Relaxed point defects in Zr2Ca2Ag3AuO8 (P2)

Each is one defect in a periodic cell, named by the atoms that it adds and removes. Nearby atoms may have rearranged, and its site needn't be the most stable one. Unless it was free, the lattice is the bulk crystal's, which may come from another functional.

One O vacancy (Ag12Au4Ca8O31Zr8, charge +2), loosely relaxed in r2SCAN:
63
Lattice="4.7939 -6.8539 5.5525 4.7939 6.8539 5.5525 -3.476 0 11.0523" pbc="T T T"
O 0.435 0.71 2.112
O -0.459 -0.724 4.824
Ag 1.504 -0.738 5.414
Zr 4.803 -5.997 5.598
Ag 1.514 2.408 5.611
Ca 4.777 4.282 5.603
O 3.498 -4.48 6.067
O 3.46 -0.767 6.083
O 3.517 2.348 6.087
O 5.192 0.638 7.612
O -1.276 0.71 7.639
O 5.193 -2.314 7.874
O 5.229 4.47 7.907
Zr 3.764 -0.867 8.024
Au 7.152 -2.376 8.33
Zr 3.853 6 8.302
Ca 3.969 -4.291 8.354
Au 0.674 -2.365 8.37
Ag 0.707 0.657 8.368
Ca 4.002 2.553 8.363
O 2.65 -2.394 8.837
O 2.631 4.402 8.821
O 2.743 0.586 9.115
O -2.189 -0.73 10.379
Ag 6.563 -0.633 10.479
O 4.315 -4.434 10.64
O 4.323 2.274 10.666
Zr 3.084 -5.999 11.106
Ca 2.885 -2.687 11.102
Ag -0.209 -0.78 11.071
Ag 6.31 2.261 11.14
Ag -0.264 2.517 11.095
Ca 3.158 4.314 11.124
Zr 2.804 1.04 11.169
O 1.753 -4.524 11.617
O 1.703 2.566 11.644
O 1.799 -0.724 11.737
O 8.273 -0.731 11.814
O 3.472 0.768 13.121
O 3.53 -2.379 13.339
O 3.515 4.501 13.446
Au -1.067 -2.398 13.805
Ag -1.056 0.715 13.822
Ag 5.447 0.757 13.848
Ca 2.235 -4.289 13.87
Au 5.48 -2.42 13.854
Zr 2.245 -0.849 13.86
Ca 2.216 2.648 13.912
Zr 2.16 6.035 13.861
O 0.907 -2.369 14.234
O 0.829 4.486 14.332
O 0.927 0.748 14.509
O 7.411 0.736 14.571
O 2.634 -0.749 15.911
O 2.578 -4.462 16.137
O 2.606 2.425 16.147
Ca 1.306 -2.627 16.535
Ag 4.616 -0.806 16.602
Zr 1.358 0.914 16.555
Ag 4.577 2.394 16.67
O 6.572 -0.749 17.341
Ag 3.741 0.823 19.232
O 5.663 0.745 20.093

One O vacancy (Ag12Au4Ca8O31Zr8, charge +1, atomic moments summing to 0.5 μB), loosely relaxed in r2SCAN:
63
Lattice="4.7939 -6.8539 5.5525 4.7939 6.8539 5.5525 -3.476 0 11.0523" pbc="T T T"
O 0.424 0.709 2.086
O -0.452 -0.724 4.808
Ag 1.512 -0.741 5.47
Zr 4.759 -6.004 5.571
Ag 1.53 2.437 5.574
Ca 4.755 4.293 5.573
O 3.501 -4.465 6.061
O 3.521 2.368 6.069
O 3.481 -0.755 6.171
O -1.263 0.721 7.623
O 5.221 0.685 7.598
O 5.231 -2.365 7.83
O 5.223 4.484 7.872
Zr 3.878 -0.865 8.123
Ca 3.967 -4.285 8.335
Ca 3.998 2.566 8.345
Zr 3.854 6.011 8.267
Au 0.689 -2.367 8.367
Au 7.181 -2.369 8.354
Ag 0.722 0.661 8.355
Ag 7.179 0.7 8.353
O 2.666 -2.375 8.834
O 2.625 4.417 8.788
O 2.749 0.615 9.096
O -2.178 -0.732 10.38
O 4.337 -4.455 10.612
O 4.314 2.371 10.64
Ag 6.134 -0.783 10.811
Zr 3.081 -5.99 11.091
Ca 3 -2.644 11.103
Ag -0.195 -0.79 11.069
Zr 2.919 1 11.149
Ag 6.309 2.287 11.116
Ag -0.258 2.46 11.097
Ca 3.11 4.318 11.097
O 1.783 -4.481 11.588
O 1.731 2.484 11.614
O 1.813 -0.727 11.735
O 8.223 -0.721 11.776
O 3.472 0.766 13.151
O 3.511 -2.382 13.374
O 3.531 4.487 13.42
Au -1.08 -2.38 13.799
Au 5.471 -2.407 13.838
Zr 2.216 -0.843 13.849
Ag -1.072 0.724 13.818
Ag 5.468 0.727 13.793
Ca 2.216 -4.286 13.856
Ca 2.211 2.637 13.892
Zr 2.198 6.031 13.863
O 0.888 -2.369 14.249
O 0.871 4.491 14.317
O 0.911 0.748 14.511
O 7.414 0.739 14.556
O 2.626 -0.739 15.904
O 2.573 -4.478 16.123
O 2.607 2.426 16.136
Ca 1.314 -2.622 16.547
Ag 4.599 -0.788 16.627
Zr 1.356 0.915 16.566
Ag 4.592 2.427 16.649
O 6.569 -0.729 17.34
O 5.686 0.733 20.079

One Ag vacancy (Ag11Au4Ca8O32Zr8, charge -1), loosely relaxed in r2SCAN:
63
Lattice="4.7939 -6.8539 5.5525 4.7939 6.8539 5.5525 -3.476 0 11.0523" pbc="T T T"
O 0.403 0.718 2.079
Au 2.395 -2.416 2.775
O -0.447 -0.733 4.845
Ca 4.789 4.262 5.549
Zr 4.834 -5.984 5.626
Ag 1.502 -0.813 5.594
Ag 1.511 2.447 5.607
O 3.526 -4.458 6.034
O 3.51 2.393 6.045
O 3.488 -0.739 6.238
O -1.313 0.728 7.611
O 5.224 0.721 7.628
O 5.232 -2.381 7.86
O 5.236 4.454 7.855
Ca 3.962 -4.289 8.319
Au 0.658 -2.388 8.301
Au 7.188 -2.357 8.327
Zr 3.932 -0.829 8.303
Ag 0.66 0.76 8.3
Ca 3.926 2.586 8.305
Zr 3.987 6.053 8.301
O 2.622 -2.389 8.769
O 2.627 4.486 8.76
O 2.631 0.733 8.995
O -2.177 -0.744 10.357
O 4.353 -0.734 10.38
O 4.33 -4.457 10.608
O 4.345 2.393 10.583
Ag -0.192 -0.81 11.014
Ag -0.185 2.453 10.975
Zr 3.052 -5.972 11.078
Ca 3.059 -2.578 11.092
Ag 6.323 -0.811 11.085
Zr 3.067 0.879 11.082
Ag 6.341 2.426 11.055
Ca 3.053 4.275 11.067
O 1.786 2.398 11.544
O 1.77 -4.458 11.571
O 8.288 -0.762 11.779
O 1.759 -0.727 11.751
O 3.488 0.727 13.148
O 3.49 -2.371 13.395
O 3.488 4.467 13.388
Ca 2.189 -4.264 13.848
Zr 2.12 -0.809 13.846
Ca 2.152 2.57 13.83
Zr 2.168 6.024 13.846
Au 5.456 -2.401 13.852
Ag 5.454 0.714 13.854
O 0.872 -2.4 14.303
O 0.874 4.471 14.296
O 0.928 0.721 14.531
O 7.418 0.732 14.565
O 2.612 -0.767 15.922
O 2.606 -4.466 16.109
O 2.588 2.392 16.116
Zr 1.286 0.87 16.546
Ca 1.322 -2.593 16.606
Ag 4.574 -0.807 16.63
Ag 4.571 2.425 16.632
O 6.548 -0.728 17.32
Ag 3.719 0.763 19.379
O 5.688 0.728 20.088

One Ca vacancy (Ag12Au4Ca7O32Zr8, charge -2), relaxed in r2SCAN:
63
Lattice="4.7939 -6.8539 5.5525 4.7939 6.8539 5.5525 -3.476 0 11.0523" pbc="T T T"
O 0.429 0.701 2.096
Ag 2.394 0.726 2.775
O -0.456 -0.728 4.825
Ag 1.497 -0.737 5.547
Ag 1.547 2.436 5.481
O 3.528 2.393 6.017
O 3.424 -4.652 6.056
O 3.414 -0.602 6.285
O -1.304 0.747 7.607
O 5.238 0.722 7.635
O 5.181 4.454 7.87
O 5.271 -2.347 8.106
Ca 3.975 -4.221 8.215
Au 0.662 -2.406 8.295
Zr 3.931 -0.876 8.261
Ag 0.661 0.754 8.314
Ca 3.9 2.564 8.288
Zr 3.89 6.02 8.296
Au 7.221 -2.396 8.442
O 2.61 -2.408 8.769
O 2.604 4.457 8.788
O 2.627 0.729 9.005
O -2.177 -0.798 10.349
O 4.338 -0.71 10.397
O 4.338 -4.453 10.559
O 4.317 2.417 10.555
Zr 3.063 -5.944 11.079
Ca 3.058 -2.571 11.075
Ag -0.209 -0.801 11.086
Ag 6.317 -0.802 11.079
Zr 3.062 0.868 11.078
Ag -0.156 2.357 11.051
Ag 6.283 2.351 11.085
Ca 3.06 4.277 11.076
O 1.784 -4.451 11.592
O 1.807 2.42 11.597
O 8.289 -0.791 11.799
O 1.776 -0.703 11.751
O 3.494 0.725 13.15
O 3.5 -2.407 13.384
O 3.506 4.461 13.367
Au -1.11 -2.396 13.71
Ag 5.459 0.754 13.837
Ca 2.138 -4.221 13.937
Au 5.448 -2.41 13.858
Zr 2.176 -0.872 13.888
Ca 2.22 2.564 13.864
Zr 2.211 6.023 13.853
O 0.84 -2.346 14.049
O 0.93 4.452 14.282
O 0.878 0.73 14.517
O 7.42 0.753 14.548
O 2.701 -0.603 15.858
O 2.701 -4.645 16.093
O 2.594 2.388 16.135
Zr 1.33 -5.958 16.604
Ag 4.613 -0.733 16.608
Zr 1.321 0.806 16.602
Ca 1.32 4.246 16.602
Ag 4.578 2.437 16.658
O 6.569 -0.723 17.322
Ag 3.723 0.725 19.377
O 5.687 0.708 20.061

One Zr vacancy (Ag12Au4Ca8O32Zr7, charge -4), loosely relaxed in r2SCAN:
63
Lattice="4.7939 -6.8539 5.5525 4.7939 6.8539 5.5525 -3.476 0 11.0523" pbc="T T T"
O 0.446 0.674 2.089
O -0.481 -0.755 4.837
Ag 1.509 -0.753 5.437
Ag 1.55 2.428 5.508
Ca 4.718 -2.515 5.629
Zr 4.783 0.84 5.626
O 3.47 -0.647 5.883
O 3.509 -4.508 6.013
O 3.52 2.445 6.038
O 5.428 0.978 7.487
O -1.33 0.733 7.581
O 5.459 -2.84 7.664
O 5.229 4.441 7.891
Ca 3.934 -4.246 8.316
Ag 0.6 0.788 8.318
Ca 3.924 2.449 8.317
Zr 3.923 5.985 8.316
Au 0.568 -2.601 8.364
O 2.618 4.444 8.744
O 2.396 -2.846 8.955
O 2.425 0.968 9.144
O -2.155 -0.729 10.359
O 4.351 -4.508 10.618
O 4.337 2.437 10.595
O 4.378 -0.66 10.758
Ca 3.125 -2.516 11
Ag -0.192 -0.786 11.048
Zr 3.075 0.836 11.006
Zr 3.019 -5.954 11.059
Ag 6.308 2.425 11.121
Ag -0.206 2.455 11.122
Ca 3.014 4.247 11.053
Ag 6.335 -0.756 11.217
O 1.772 -4.467 11.607
O 1.776 2.441 11.64
O 1.742 -0.739 11.783
O 8.332 -0.747 11.792
O 3.456 0.754 13.222
O 3.446 4.515 13.315
O 3.487 -2.393 13.402
Ca 2.189 -4.241 13.843
Au -1.071 -2.408 13.824
Zr 2.187 -0.794 13.843
Ag -1.054 0.833 13.83
Ag 5.438 0.83 13.848
Ca 2.197 2.598 13.845
Zr 2.18 6.013 13.841
Au 5.442 -2.407 13.861
O 0.884 -2.391 14.284
O 0.929 4.506 14.369
O 7.411 0.683 14.544
O 0.924 0.761 14.467
O 2.628 -0.744 15.9
O 2.613 -4.47 16.077
O 2.611 2.44 16.052
Zr 1.367 -5.954 16.625
Ag 4.558 -0.798 16.648
Ag 4.595 2.456 16.551
Ca 1.365 4.248 16.629
O 6.529 -0.722 17.319
Au 3.81 -2.609 19.311
Ag 3.781 0.807 19.354
O 5.705 0.739 20.104

One Zr vacancy (Ag12Au4Ca8O32Zr7, charge -3, atomic moments summing to 0.9 μB), loosely relaxed in r2SCAN:
63
Lattice="4.7939 -6.8539 5.5525 4.7939 6.8539 5.5525 -3.476 0 11.0523" pbc="T T T"
O 0.45 0.683 2.095
O -0.484 -0.754 4.838
Ag 1.511 -0.742 5.424
Ag 1.543 2.415 5.522
Ca 4.684 -2.513 5.587
Zr 4.781 0.84 5.633
O 3.467 -0.654 5.896
O 3.51 -4.503 6.029
O 3.516 2.445 6.029
O 5.436 0.971 7.49
O -1.332 0.733 7.584
O 5.458 -2.813 7.693
O 5.231 4.439 7.885
Ca 3.93 -4.292 8.315
Ag 0.594 0.84 8.324
Ca 3.925 2.443 8.312
Zr 3.924 5.971 8.315
Au 0.578 -2.565 8.362
O 2.619 4.442 8.749
O 2.392 -2.827 8.935
O 2.422 0.964 9.141
O -2.158 -0.731 10.353
O 4.347 -4.505 10.601
O 4.338 2.436 10.598
O 4.383 -0.664 10.742
Ca 3.16 -2.514 11.042
Zr 3.075 0.835 11
Zr 3.02 -5.962 11.059
Ag -0.202 -0.773 11.076
Ag -0.201 2.44 11.101
Ag 6.313 2.41 11.101
Ca 3.01 4.242 11.054
Ag 6.337 -0.749 11.225
O 1.778 -4.452 11.583
O 1.77 2.44 11.642
O 1.746 -0.749 11.778
O 8.335 -0.747 11.791
O 3.456 0.751 13.22
O 3.476 4.514 13.341
O 3.492 -2.399 13.404
Ca 2.19 -4.238 13.843
Au -1.072 -2.415 13.82
Zr 2.188 -0.799 13.84
Ag -1.05 0.782 13.836
Ag 5.433 0.776 13.849
Ca 2.196 2.585 13.842
Zr 2.182 6.034 13.839
Au 5.445 -2.417 13.869
O 0.882 -2.396 14.282
O 0.898 4.508 14.342
O 7.409 0.689 14.542
O 0.927 0.758 14.469
O 2.623 -0.753 15.903
O 2.615 2.437 16.046
O 2.606 -4.455 16.102
Zr 1.364 -5.961 16.631
Ag 4.567 -0.779 16.618
Ag 4.589 2.443 16.573
Ca 1.369 4.241 16.632
O 6.527 -0.725 17.324
Au 3.795 -2.564 19.319
Ag 3.79 0.855 19.353
O 5.711 0.74 20.103

One Au vacancy (Ag12Au3Ca8O32Zr8, charge -1), loosely relaxed in r2SCAN:
63
Lattice="4.7939 -6.8539 5.5525 4.7939 6.8539 5.5525 -3.476 0 11.0523" pbc="T T T"
O 0.428 0.723 2.087
Au 2.395 -2.417 2.776
Ag 2.397 0.659 2.779
O -0.439 -0.741 4.832
Ca 4.752 4.273 5.517
Ag 1.524 -0.775 5.561
Zr 4.792 0.878 5.555
Ag 1.509 2.366 5.612
O 3.519 -4.462 6.031
O 3.509 2.385 6.048
O 3.501 -0.708 6.228
O -1.299 0.733 7.6
O 5.243 0.738 7.626
O 5.165 -2.396 7.818
O 5.227 4.464 7.863
Ca 3.937 -4.235 8.315
Au 0.657 -2.37 8.302
Zr 4.018 -0.919 8.301
Ag 0.66 0.753 8.301
Ca 3.92 2.566 8.313
Zr 3.92 6.019 8.316
O 2.595 -2.373 8.826
O 2.617 4.462 8.761
O 2.619 0.736 9.006
O -2.189 -0.717 10.371
O 4.362 -0.733 10.402
O 4.338 -4.462 10.598
O 4.338 2.389 10.586
Zr 3.045 0.872 11.05
Ag -0.185 2.375 10.986
Zr 3.072 -5.982 11.109
Ca 3.061 -2.585 11.085
Ag -0.216 -0.775 11.052
Ag 6.328 2.42 11.075
Ca 3.05 4.268 11.072
Ag 6.29 -0.725 11.181
O 1.779 -4.462 11.569
O 1.778 2.392 11.56
O 1.752 -0.735 11.768
O 8.278 -0.719 11.806
O 3.484 0.724 13.156
O 3.512 4.481 13.332
O 3.49 -2.39 13.396
Ca 2.194 -4.288 13.844
Zr 2.183 -0.833 13.838
Ca 2.177 2.617 13.842
Au 5.45 -2.407 13.855
Ag 5.454 0.745 13.854
Zr 2.086 5.937 13.852
O 0.881 -2.389 14.294
O 0.941 4.457 14.335
O 0.889 0.727 14.522
O 7.423 0.729 14.556
O 2.626 -0.725 15.9
O 2.608 -4.47 16.11
O 2.596 2.391 16.125
Ag 4.612 -0.716 16.532
Zr 1.329 -5.975 16.606
Ca 1.354 -2.58 16.637
Ag 4.583 2.421 16.627
O 6.542 -0.729 17.303
Ag 3.719 0.84 19.375
O 5.666 0.745 20.086

One interstitial O atom (Ag12Au4Ca8O33Zr8, charge -2), loosely relaxed in r2SCAN:
65
Lattice="4.7939 -6.8539 5.5525 4.7939 6.8539 5.5525 -3.476 0 11.0523" pbc="T T T"
O 0.259 0.752 2.331
Au 2.327 -2.372 2.735
Ag 2.304 0.739 3.063
O -0.467 -0.732 4.837
Ca 4.67 -2.589 5.508
Ag 1.507 -0.718 5.539
Ag 1.537 2.36 5.516
Ca 4.706 4.265 5.52
O 3.642 -4.536 6.063
O 3.516 2.358 6.074
O 3.477 -0.687 6.266
O -1.344 0.724 7.606
O 5.276 0.711 7.657
O 5.155 -2.42 7.838
O 5.167 4.464 7.844
Ca 3.779 -4.282 8.301
Au 0.619 -2.38 8.33
Au 7.114 -2.425 8.285
Zr 3.935 -0.833 8.322
Ag 0.627 0.766 8.337
Ca 3.956 2.574 8.334
Zr 3.838 6.031 8.275
Ag 7.235 0.725 8.448
O 2.579 -2.329 8.808
O 2.593 4.399 8.811
O 2.628 0.738 9.003
O -2.215 -0.949 10.252
O 4.415 -0.721 10.371
O 4.337 -4.483 10.583
O 4.438 2.338 10.6
Ag -0.15 2.727 10.823
Ag -0.147 -1.091 10.98
Zr 3.058 -5.997 11.092
Ca 3.134 -2.579 11.092
Ag 6.404 -0.712 11.065
Zr 3.056 0.886 11.081
Ag 6.462 2.307 11.051
Ca 3.143 4.256 11.09
O 1.781 -4.438 11.489
O 1.841 2.423 11.511
O 1.852 -0.758 11.748
O 8.363 -0.703 11.786
O -1.122 0.831 11.845
O 3.452 0.761 13.174
O 3.471 -2.39 13.393
O 3.465 4.444 13.38
Ca 2.051 -4.258 13.778
Zr 2.169 -0.833 13.828
Ca 2.115 2.581 13.809
Zr 2.101 6.008 13.836
Au 5.427 -2.443 13.896
Ag 5.38 0.72 13.901
O 0.806 -2.319 14.227
O 0.796 4.421 14.237
O 0.921 0.726 14.577
O 7.312 0.695 14.599
O 2.565 -4.198 15.91
O 2.601 -0.764 15.915
O 2.586 2.414 16.098
Ag 4.59 2.553 16.528
Ag 4.579 -0.976 16.59
Zr 1.363 0.872 16.612
Zr 1.814 -5.958 16.755
O 6.549 -0.762 17.282
O 5.755 0.724 20.137

One interstitial O atom (Ag12Au4Ca8O33Zr8, charge -1, atomic moments summing to 0.9 μB), relaxed in r2SCAN:
65
Lattice="4.7939 -6.8539 5.5525 4.7939 6.8539 5.5525 -3.476 0 11.0523" pbc="T T T"
O 0.309 0.723 2.273
Au 2.327 -2.385 2.744
Ag 2.3 0.694 3.049
O -0.459 -0.736 4.825
Ca 4.69 -2.576 5.51
Ag 1.508 -0.732 5.542
Ag 1.541 2.361 5.515
Ca 4.717 4.27 5.528
O 3.649 -4.539 6.042
O 3.517 2.358 6.066
O 3.478 -0.696 6.259
O -1.344 0.729 7.606
O 5.268 0.711 7.658
O 5.167 -2.419 7.834
O 5.166 4.458 7.85
Ca 3.811 -4.288 8.302
Au 0.624 -2.389 8.34
Au 7.123 -2.412 8.298
Zr 3.928 -0.84 8.318
Ag 0.637 0.745 8.301
Ca 3.941 2.566 8.336
Zr 3.827 6.009 8.276
Ag 7.226 0.72 8.447
O 2.588 -2.35 8.803
O 2.582 4.401 8.826
O 2.62 0.727 9.002
O -2.2 -0.882 10.308
O 4.401 -0.723 10.373
O 4.347 -4.493 10.576
O 4.427 2.335 10.609
Ag -0.16 2.66 10.771
Ag -0.16 -1.058 11.022
Ag 6.453 2.311 11.047
Zr 3.061 -6 11.088
Ca 3.134 -2.588 11.09
Ag 6.39 -0.716 11.054
Zr 3.056 0.878 11.079
Ca 3.16 4.253 11.108
O 1.779 -4.449 11.475
O 1.809 2.42 11.487
O 1.838 -0.764 11.755
O 8.345 -0.697 11.785
O -1.066 1.026 11.878
O 3.445 0.76 13.173
O 3.469 -2.406 13.408
O 3.463 4.447 13.412
Ca 2.027 -4.263 13.754
Zr 2.171 -0.837 13.832
Ca 2.092 2.58 13.803
Zr 2.121 6.014 13.85
Au 5.416 -2.45 13.921
Ag 5.387 0.73 13.892
O 0.807 -2.33 14.241
O 0.807 4.448 14.255
O 0.9 0.71 14.576
O 7.335 0.696 14.579
O 2.591 -4.238 15.905
O 2.613 -0.76 15.918
O 2.581 2.414 16.085
Ag 4.59 2.537 16.501
Ag 4.586 -0.903 16.604
Zr 1.37 0.874 16.622
Zr 1.726 -5.945 16.732
O 6.553 -0.764 17.301
O 5.742 0.726 20.158

One interstitial Ag atom (Ag13Au4Ca8O32Zr8, charge +1), loosely relaxed in r2SCAN:
65
Lattice="4.7939 -6.8539 5.5525 4.7939 6.8539 5.5525 -3.476 0 11.0523" pbc="T T T"
O 0.432 0.712 2.098
Au 2.373 -2.497 2.783
Ag 2.288 0.244 3.2
O -0.432 -0.737 4.833
Zr 4.757 -6.001 5.521
Ca 4.762 -2.564 5.536
Ag 1.542 2.393 5.471
Ag 1.475 -0.839 5.693
O 3.538 -4.453 6.035
O 3.523 2.389 6.01
O 3.489 -0.729 6.258
O -1.311 0.747 7.601
O 5.209 0.745 7.651
O 5.232 -2.37 7.893
O 5.208 4.436 7.884
Ca 3.824 -4.265 8.311
Au 0.631 -2.4 8.323
Zr 3.902 -0.817 8.328
Ag 0.66 0.706 8.268
Ag 7.169 0.833 8.349
Ca 3.858 2.58 8.301
Zr 3.905 6 8.326
Au 7.162 -2.152 8.474
O 2.592 -2.364 8.778
O 2.591 4.48 8.783
O 2.606 0.723 9.011
O -2.16 -0.7 10.367
O 4.358 -0.727 10.394
Ag -0.009 2.547 10.433
O 4.338 -4.477 10.561
O 4.357 2.38 10.567
Ag -0.188 -0.745 11.049
Ag 6.349 2.421 11.027
Zr 3.049 -5.974 11.069
Ca 3.074 -2.581 11.08
Ag 6.322 -0.759 11.101
Zr 3.08 0.886 11.1
Ca 3.097 4.265 11.094
O 1.777 -4.455 11.531
O 1.79 2.411 11.513
O 1.763 -0.726 11.774
O 8.297 -0.73 11.79
Ag -1.355 2.397 12.718
O 3.449 0.753 13.182
O 3.479 -2.395 13.393
O 3.463 4.44 13.408
Ca 2.131 -4.265 13.801
Zr 2.177 -0.839 13.842
Ca 2.073 2.589 13.815
Zr 2.219 6.028 13.842
Au 5.434 -2.38 13.852
Ag 5.415 0.742 13.889
O 0.855 -2.394 14.29
O 0.853 4.55 14.354
O 7.4 0.709 14.547
O 0.87 0.695 14.553
O 2.619 -0.753 15.919
O 2.622 -4.466 16.06
O 2.599 2.39 16.079
Ag 4.6 -0.783 16.603
Zr 1.352 0.882 16.619
Ag 4.59 2.416 16.556
Ca 1.362 4.267 16.626
O 6.562 -0.733 17.33
O 5.666 0.736 20.075

One interstitial Ca atom (Ag12Au4Ca9O32Zr8, charge +2), relaxed in r2SCAN:
65
Lattice="4.7939 -6.8539 5.5525 4.7939 6.8539 5.5525 -3.476 0 11.0523" pbc="T T T"
O 0.586 0.757 2.082
Ag 2.093 0.177 3.69
O -0.48 -0.766 4.87
Zr 4.729 0.895 5.545
Ca 4.717 4.276 5.545
Zr 4.795 -5.975 5.557
Ag 1.476 2.41 5.556
Ag 1.374 -1.073 5.895
O 3.533 -4.447 6.004
O 3.451 2.393 6.045
O 3.464 -0.748 6.258
O -1.324 0.721 7.594
O 5.201 0.746 7.619
O 5.242 -2.359 7.886
O 5.241 4.465 7.854
Ag 0.657 0.647 8.217
Ca 3.906 -4.252 8.305
Au 0.655 -2.402 8.32
Zr 3.926 -0.811 8.332
Ca 3.915 2.604 8.323
Zr 3.978 6.048 8.329
Au 7.19 -2.334 8.358
O 2.612 4.531 8.698
O 2.611 -2.371 8.777
O 2.587 0.748 8.994
Ag 0.116 2.787 9.952
O -2.217 -0.764 10.337
O 4.324 -0.679 10.406
O 4.305 -4.46 10.583
O 4.242 2.432 10.639
Ag -0.24 -0.984 10.964
Zr 3.007 -5.958 11.067
Ca 3.039 -2.566 11.075
Ag 6.299 -0.692 11.13
Zr 2.987 0.897 11.079
Ag 6.286 2.464 11.095
Ca 2.922 4.292 11.059
O 1.761 -4.435 11.602
O 1.558 2.332 11.665
O 1.671 -0.713 11.757
O 8.293 -0.671 11.818
Ca -0.54 1.843 12.575
O 3.473 0.709 13.138
O 3.485 -2.314 13.365
O 3.507 4.535 13.351
Au 5.472 -2.241 13.695
Au -1.075 -2.473 13.819
Zr 2.11 -0.809 13.822
Ag 5.469 0.753 13.801
Zr 2.136 6.034 13.824
Ca 2.209 -4.26 13.856
Ca 2.434 2.613 13.93
O 0.879 -2.411 14.313
O 0.887 4.41 14.256
O 0.792 0.834 14.426
O 7.438 0.745 14.529
O 2.546 -0.689 15.874
O 2.567 2.394 16.186
O 2.803 -4.538 16.29
Ca 1.352 -2.573 16.621
Ag 4.514 -0.699 16.596
Ag 4.551 2.455 16.718
O 6.476 -0.693 17.312
Ag 3.707 0.839 19.366
O 5.685 0.775 20.091

One interstitial Ca atom (Ag12Au4Ca9O32Zr8, charge +1, atomic moments summing to 0.7 μB), loosely relaxed in r2SCAN:
65
Lattice="4.7939 -6.8539 5.5525 4.7939 6.8539 5.5525 -3.476 0 11.0523" pbc="T T T"
O 0.565 0.773 2.069
Ag 2.097 0.179 3.7
O -0.524 -0.78 4.894
Zr 4.708 0.89 5.53
Ag 1.472 2.399 5.538
Ca 4.722 4.276 5.549
Zr 4.768 -5.971 5.555
Ag 1.37 -1.065 5.898
O 3.5 -4.442 6.005
O 3.45 2.4 6.044
O 3.483 -0.754 6.273
O -1.342 0.701 7.575
O 5.202 0.754 7.612
O 5.253 4.446 7.847
O 5.245 -2.368 7.901
Ag 0.659 0.666 8.218
Ca 3.902 -4.254 8.3
Au 0.65 -2.39 8.325
Zr 3.941 -0.806 8.337
Ca 3.901 2.608 8.319
Zr 4.022 6.043 8.347
Au 7.193 -2.334 8.374
O 2.634 4.548 8.675
O 2.611 -2.364 8.771
O 2.615 0.737 9.002
Ag 0.117 2.774 9.954
O -2.228 -0.757 10.333
O 4.339 -0.68 10.413
O 4.29 -4.465 10.581
O 4.229 2.448 10.631
Ag -0.239 -0.947 10.942
Ca 2.87 4.285 11.042
Zr 2.989 -5.963 11.063
Ca 3.04 -2.563 11.069
Ag 6.312 -0.721 11.142
Zr 2.986 0.903 11.083
Ag 6.263 2.474 11.092
O 1.758 -4.426 11.616
O 1.676 -0.715 11.749
O 1.588 2.317 11.718
O 8.304 -0.684 11.834
Ca -0.539 1.847 12.558
O 3.496 0.701 13.14
O 3.487 -2.292 13.33
O 3.503 4.539 13.344
Au 5.487 -2.221 13.659
Au -1.06 -2.458 13.823
Zr 2.119 -0.812 13.816
Ag 5.491 0.732 13.784
Zr 2.128 6.036 13.822
Ca 2.259 -4.256 13.873
Ca 2.457 2.603 13.938
O 0.899 -2.42 14.313
O 0.891 4.404 14.266
O 0.823 0.845 14.414
O 7.45 0.742 14.522
O 2.533 -0.696 15.872
O 2.564 2.386 16.198
O 2.753 -4.534 16.329
Ca 1.347 -2.58 16.626
Ag 4.5 -0.746 16.583
Ag 4.541 2.463 16.76
O 6.451 -0.696 17.313
Ag 3.706 0.859 19.359
O 5.685 0.786 20.078

One interstitial Zr atom (Ag12Au4Ca8O32Zr9, charge +4), loosely relaxed in r2SCAN:
65
Lattice="4.7939 -6.8539 5.5525 4.7939 6.8539 5.5525 -3.476 0 11.0523" pbc="T T T"
O 0.673 0.805 1.881
Ag 2.277 0.255 3.424
O -0.388 -0.654 4.787
Zr 4.466 -6.075 5.354
Ca 4.624 -2.593 5.509
Zr 4.859 0.868 5.635
Ag 1.564 2.365 5.565
Ca 4.83 4.255 5.628
Ag 1.451 -0.852 5.779
O 3.384 -4.5 5.993
O 3.542 2.346 6.151
O 3.489 -0.76 6.32
O 5.819 -3.223 7.431
O -1.312 0.819 7.545
O 5.183 0.646 7.772
O 5.256 4.512 7.909
Ag 0.606 0.857 8.182
Ca 3.925 -4.289 8.28
Au 0.769 -2.411 8.271
Zr 3.947 6.056 8.306
Zr 3.631 -0.601 8.377
Ca 3.986 2.646 8.419
O 2.754 -2.399 8.749
O 2.655 4.564 8.746
O 2.467 0.882 9.029
Ag 0.484 3.089 10.072
O -2.195 -0.625 10.406
O 4.185 -0.578 10.415
O 4.378 -4.477 10.548
O 4.023 2.405 10.778
Zr 2.996 -5.909 11.014
Ca 3.13 -2.571 11.086
Ag 6.179 -0.652 11.127
Ca 3.182 4.45 11.109
Ag -0.274 -0.912 11.153
Zr 2.786 0.845 11.186
Ag 6.095 2.423 11.244
O 1.791 -4.384 11.521
O 1.694 -0.83 11.839
O 8.209 -0.739 11.792
O 0.878 2.006 11.858
Zr -1.256 2.088 12.265
O 3.38 0.782 13.162
O 3.553 -2.315 13.377
O 3.591 4.458 13.394
Au 5.525 -2.173 13.671
Ca 2.189 -4.231 13.78
Au -1.06 -2.462 13.824
Ag 5.41 0.845 13.821
Zr 2.178 -0.837 13.925
Ca 2.18 2.621 13.94
Zr 2.377 6.064 13.874
O 0.889 -2.409 14.296
O 1.045 4.6 14.439
O 7.431 0.756 14.474
O 0.888 0.722 14.645
O 2.616 -0.803 15.987
O 2.617 -4.585 16.12
O 2.615 2.386 16.179
Ag 4.599 2.455 16.627
Ag 4.611 -0.818 16.663
O 6.597 -0.71 17.349
Ag 3.704 0.669 19.326
Au 4.004 -2.505 19.361
O 5.678 0.747 19.946
